Relaxed crystal structures

K2ZrO3 (C2/m), relaxed in r2SCAN+rVV10:
{"group": "C2/m", "cell": {"a": 5.861, "b": 10.125, "c": 6.482, "beta": 107.98}, "sites": [["Zr", "4g", 0, 0.1673, 0], ["K", "2b", 0, 0.5, 0], ["K", "2c", 0, 0, 0.5], ["K", "4h", 0, 0.6541, 0.5], ["O", "4i", 0.1702, 0, 0.1877], ["O", "8j", 0.2635, 0.302, 0.1905]]}

Rb2ZrO3 (C2/m), relaxed in r2SCAN+rVV10:
{"group": "C2/m", "cell": {"a": 5.977, "b": 10.327, "c": 6.835, "beta": 107.34}, "sites": [["Zr", "4g", 0, 0.1668, 0], ["Rb", "2b", 0, 0.5, 0], ["Rb", "2c", 0, 0, 0.5], ["Rb", "4h", 0, 0.6555, 0.5], ["O", "4i", 0.153, 0, 0.1784], ["O", "8j", 0.2685, 0.2949, 0.1819]]}

ZrTiO4 (P2/c), relaxed in r2SCAN+rVV10:
{"group": "P2/c", "cell": {"a": 4.894, "b": 5.157, "c": 5.043, "beta": 97.44}, "sites": [["Zr", "2f", 0.5, 0.7373, 0.25], ["Ti", "2e", 0, 0.1953, 0.25], ["O", "4g", 0.2452, 0.0623, 1.0089], ["O", "4g", 0.2605, 0.4251, 0.408]]}

Rb2ZrO3 (P-62m), relaxed in r2SCAN+rVV10:
{"group": "P-62m", "cell": {"a": 5.903, "c": 6.651}, "sites": [["Zr", "2c", "1/3", "2/3", 0], ["Rb", "1a", 0, 0, 0], ["Rb", "3g", 0.6903, 0, 0.5], ["O", "6i", 0.4345, 0, 0.1879]]}

Ca4ZrO6 (C2/m), relaxed in r2SCAN+rVV10:
{"group": "C2/m", "cell": {"a": 5.938, "b": 9.728, "c": 5.785, "beta": 110.67}, "sites": [["Zr", "2b", 0, 0.5, 0], ["Ca", "4g", 0, 0.1582, 0], ["Ca", "4h", 0, 0.6746, 0.5], ["O", "4i", 0.2908, 0, 0.2222], ["O", "8j", 0.2165, 0.3366, 0.224]]}
